Relaxed crystal structures

Cs2MgS2 (Ibam), relaxed in HSE06:
{"group": "Ibam", "cell": {"a": 7.465, "b": 13.877, "c": 6.538}, "sites": [["Cs", "8j", 0.1586, 0.3506, 0], ["Mg", "4a", 0, 0, 0.25], ["S", "8j", 0.1765, 0.095, 0]]}
